Relaxed structures from a DFT study of interstitial H in amorphous InGaZnO4 of low density (4.75 g/cm³)

They can include metastable forms and reference structures, such as a clean host or a free molecule. Learned potentials proposed many of the starting structures, and made any amorphous part.

A periodic cell (Ga24HIn24O96Zn24, charge -1), relaxed in r2SCAN:
169
Lattice="13.8357 0 0 0 13.8357 0 0 0 13.8357" pbc="T T T"
O 8.52 8.617 0.166
O 5.285 11.464 0.219
O 6.949 5.242 0.266
O 13.264 10.323 0.286
In 2.858 7.36 0.403
O 11.747 7.964 0.586
Zn 1.382 10.512 0.59
O 3.072 9.547 0.695
O 10.198 11.326 0.697
O 0.865 7.573 0.823
Zn 8.679 4.648 0.932
Ga 8.637 10.316 0.998
O 9.755 6.174 1.299
In 11.509 9.88 1.358
O 8.771 2.828 1.514
O 13.242 5.445 1.585
Zn 7.993 13.4 1.603
Zn 5.755 5.58 1.653
O 4.125 6.688 1.855
Zn 11.579 6.303 1.993
Zn 8.527 7.61 2.018
O 7.562 11.432 1.953
Ga 5.737 11.779 1.965
O 6.046 13.587 2.162
O 9.583 9.294 2.489
Zn 0.596 6.68 2.551
O 1.244 10.78 2.593
O 7.025 6.718 2.689
O 4.731 4.355 2.999
O 8.785 0.378 3.188
Ga 8.469 2.237 3.174
O 4.598 11.184 3.234
O 12.094 10.421 3.271
Ga 3.8 5.878 3.494
Ga 2.811 10.919 3.543
O 6.673 2.29 3.55
Ga 13.801 9.915 3.595
Ga 5.989 0.592 3.762
O 0.131 8.096 3.828
O 11.241 6.719 3.87
O 2.063 6.187 4.04
O 4.425 1.316 4.351
Ga 5.067 3.139 4.354
Ga 6.595 6.949 4.437
O 3.113 9.317 4.425
In 10.35 10.081 4.376
O 9.236 3.064 4.673
O 6.503 8.74 4.747
Zn 4.919 9.811 4.821
O 2.388 12.243 4.818
Ga 8.657 13.267 4.769
O 4.898 6.392 4.935
Zn 9.697 6.897 4.883
O 8.842 11.455 4.914
Zn 12.648 7.069 5.052
O 8.068 5.989 5.191
O 6.862 13.57 5.216
Zn 3.301 0.067 5.28
O 12.631 2.242 5.289
In 1.707 8.202 5.44
O 0.353 10.146 5.442
O 1.757 1.272 5.491
Zn 10.662 2.048 5.625
O 3.588 3.758 5.575
Ga 8.055 4.179 5.589
O 9.328 8.712 5.599
O 13.37 13.088 5.602
O 10.04 0.184 5.73
O 6.27 3.823 5.726
Zn 1.771 5.322 5.757
Ga 0 1.03 5.92
In 7.633 9.997 5.909
Ga 0.944 11.868 5.866
O 11.324 10.795 6.185
O 5.818 10.957 6.184
O 0.341 6.726 6.274
Ga 2.436 2.637 6.491
Zn 12.923 3.729 6.49
In 11.461 12.778 6.482
O 11.736 8.023 6.582
In 4.936 5.123 6.727
Ga 5.984 12.707 6.667
Zn 12.759 9.695 6.835
O 1.035 3.873 6.883
O 11.714 5.171 6.903
O 4.391 13.542 6.917
O 2.991 5.81 7.339
O 2.497 8.821 7.294
O 8.671 4.033 7.354
O 11.059 2.554 7.491
In 10.014 8.639 7.72
O 1.048 11.692 7.671
O 0.066 1.124 7.795
O 5.584 6.9 7.768
Ga 10.448 4.237 7.899
In 12.734 6.768 8.011
O 8.008 9.599 7.982
O 3.066 1.948 8.061
O 7.151 12.74 8.125
O 8.841 6.951 8.201
In 3.694 7.579 8.376
O 11.766 13.475 8.435
O 5.349 3.903 8.518
O 13.435 8.95 8.549
Zn 1.367 9.9 8.45
Zn 12.232 1.658 8.704
In 1.697 5.038 8.807
In 3.647 13.762 8.828
In 7.357 3.633 8.875
In 7.047 7.818 8.886
In 0.244 13.197 8.883
O 10.796 10.217 9.069
Zn 8.007 11.104 9.15
Ga 4.004 2.92 9.3
O 13.595 5.335 9.27
O 3.881 11.653 9.255
O 11.262 7.546 9.419
Ga 7.717 13.708 9.571
O 7.487 1.702 9.679
O 10.624 4.627 9.681
O 2.49 6.749 9.943
O 4.996 8.562 9.871
Ga 12.122 9.148 9.906
In 11.132 12.122 9.89
O 1.972 13.457 10.025
In 9.472 6.378 10.129
Ga 4.937 10.44 10.062
O 9.065 12.552 10.088
O 4.606 1.417 10.187
O 2.807 3.96 10.196
O 13.268 11.796 10.167
In 12.571 3.759 10.31
O 7.763 5.016 10.314
O 1.878 9.662 10.304
O 6.683 10.716 10.506
O 7.948 7.837 10.793
In 2.348 11.617 10.971
Ga 6.178 1.505 11.119
Ga 1.755 8.007 11.111
O 6.625 13.561 11.152
Zn 3.224 5.256 11.583
O 5.116 5.849 11.615
Ga 4.971 7.658 11.598
H 11.39 6.762 11.738
O 12.262 9.536 11.657
O 4.252 10.976 11.772
O 0.263 7.348 11.934
O 11.381 12.59 11.939
O 10.509 6.481 12.037
In 6.921 4.719 12.166
Zn 7.664 9.07 12.234
O 12.626 4.54 12.314
O 3.265 8.073 12.254
In 13.114 11.391 12.253
In 6.322 11.886 12.281
O 6.616 2.621 12.434
Zn 10.797 4.451 12.611
O 1.3 11.619 12.745
O 5.758 8.821 12.79
O 9.098 3.867 12.859
O 8.101 10.998 12.9
In 9.605 12.485 12.873
O 2.269 5.488 13.2
Zn 13.229 8.507 13.208
Ga 4.367 9.962 13.362
Zn 8.321 2.134 13.542
In 0.209 5.714 13.456
Zn 10.045 7.475 13.639
O 8.498 0.185 13.684

A periodic cell (Ga24HIn24O96Zn24, charge -1), relaxed in HSE06:
169
Lattice="13.8357 0 0 0 13.8357 0 0 0 13.8357" pbc="T T T"
O 8.534 8.627 0.157
O 5.3 11.468 0.199
O 6.947 5.23 0.261
O 13.261 10.332 0.264
In 2.854 7.357 0.398
O 11.749 7.98 0.588
O 3.056 9.549 0.649
Zn 1.381 10.558 0.581
O 10.203 11.321 0.722
O 0.878 7.538 0.834
Zn 8.679 4.643 0.926
Ga 8.645 10.31 1.01
O 9.758 6.173 1.293
In 11.521 9.883 1.354
O 8.779 2.832 1.536
O 13.24 5.436 1.584
Zn 5.75 5.582 1.649
Zn 7.992 13.396 1.621
O 4.11 6.681 1.849
O 7.551 11.424 1.936
Zn 11.574 6.277 2.016
Zn 8.519 7.604 1.995
Ga 5.73 11.781 1.951
O 6.042 13.58 2.171
O 9.579 9.297 2.492
Zn 0.614 6.657 2.559
O 1.241 10.78 2.592
O 7.015 6.731 2.687
O 4.723 4.35 2.999
O 8.776 0.382 3.204
Ga 8.468 2.242 3.189
O 4.583 11.163 3.198
O 12.092 10.391 3.264
Ga 3.801 5.873 3.492
Ga 2.801 10.927 3.549
O 6.672 2.293 3.554
Ga 13.804 9.908 3.591
Ga 5.99 0.601 3.76
O 0.142 8.094 3.831
O 11.245 6.681 3.893
O 2.071 6.176 4.045
O 4.428 1.319 4.345
Ga 5.065 3.142 4.355
Ga 6.598 6.942 4.435
O 3.1 9.335 4.445
In 10.34 10.102 4.365
O 9.225 3.064 4.688
O 6.501 8.727 4.767
Zn 4.926 9.814 4.799
O 2.372 12.252 4.812
Ga 8.65 13.269 4.779
O 4.907 6.377 4.931
Zn 9.712 6.91 4.918
O 8.829 11.455 4.904
Zn 12.655 7.085 5.053
O 8.076 5.988 5.179
O 6.857 13.579 5.216
Zn 3.286 0.082 5.275
O 12.63 2.246 5.307
O 0.347 10.149 5.434
O 1.751 1.292 5.5
In 1.698 8.222 5.451
Zn 10.658 2.042 5.632
O 3.6 3.754 5.588
Ga 8.056 4.186 5.604
O 9.34 8.736 5.601
O 13.37 13.097 5.602
O 10.046 0.169 5.727
O 6.272 3.835 5.722
Zn 1.78 5.336 5.773
Ga 0.001 1.034 5.927
In 7.632 9.996 5.898
Ga 0.934 11.868 5.863
O 11.333 10.815 6.151
O 5.831 10.971 6.156
O 0.349 6.744 6.281
Ga 2.439 2.648 6.502
Zn 12.937 3.739 6.491
In 11.47 12.784 6.478
O 11.724 8.017 6.593
In 4.941 5.121 6.729
Ga 5.965 12.714 6.657
Zn 12.742 9.697 6.831
O 1.046 3.882 6.893
O 11.719 5.16 6.929
O 4.366 13.527 6.918
O 2.503 8.811 7.301
O 8.666 4.051 7.372
O 3.006 5.801 7.353
O 11.027 2.539 7.503
In 10.009 8.644 7.725
O 1.023 11.681 7.664
O 0.055 1.106 7.801
O 5.585 6.893 7.785
Ga 10.451 4.224 7.914
In 12.729 6.768 8.012
O 7.996 9.602 7.965
O 3.076 1.947 8.062
O 7.105 12.763 8.126
O 8.839 6.971 8.208
In 3.7 7.574 8.371
O 11.759 13.459 8.426
O 5.362 3.891 8.514
O 13.431 8.948 8.539
Zn 1.37 9.89 8.46
Zn 12.217 1.648 8.704
In 1.711 5.056 8.822
In 3.646 13.761 8.829
In 7.36 3.637 8.887
In 7.048 7.83 8.876
In 0.244 13.187 8.877
O 10.809 10.216 9.046
Zn 7.965 11.124 9.117
Ga 4.014 2.916 9.296
O 13.61 5.346 9.258
O 3.881 11.661 9.271
O 11.262 7.547 9.417
Ga 7.715 13.722 9.558
O 7.478 1.709 9.679
O 10.627 4.637 9.687
O 2.486 6.771 9.922
O 4.988 8.563 9.872
Ga 12.122 9.146 9.89
In 11.117 12.12 9.879
O 9.066 12.56 10.004
O 1.971 13.443 10.009
In 9.463 6.377 10.123
Ga 4.924 10.437 10.072
O 4.609 1.411 10.185
O 2.827 3.97 10.188
O 13.242 11.826 10.168
In 12.589 3.776 10.307
O 7.775 4.996 10.337
O 1.86 9.677 10.329
O 6.668 10.725 10.499
O 7.944 7.842 10.773
In 2.352 11.627 10.982
Ga 6.177 1.496 11.123
Ga 1.76 8.005 11.112
O 6.652 13.564 11.163
Zn 3.245 5.22 11.62
O 5.127 5.842 11.624
Ga 4.97 7.649 11.591
O 12.284 9.541 11.634
H 11.377 6.747 11.719
O 4.245 10.978 11.774
O 11.354 12.562 11.931
O 10.501 6.474 12.026
O 0.287 7.342 11.958
In 6.918 4.698 12.174
Zn 7.666 9.065 12.233
In 13.11 11.395 12.234
O 12.643 4.535 12.312
O 3.268 8.033 12.252
In 6.34 11.882 12.268
O 6.613 2.614 12.432
Zn 10.809 4.442 12.602
O 1.281 11.664 12.733
O 5.753 8.821 12.774
O 9.114 3.848 12.871
O 8.119 11.015 12.89
In 9.625 12.487 12.923
O 2.27 5.465 13.217
Zn 13.222 8.508 13.196
Ga 4.377 9.968 13.357
In 0.221 5.7 13.47
Zn 8.343 2.13 13.557
Zn 10.062 7.468 13.641
O 8.532 0.184 13.711
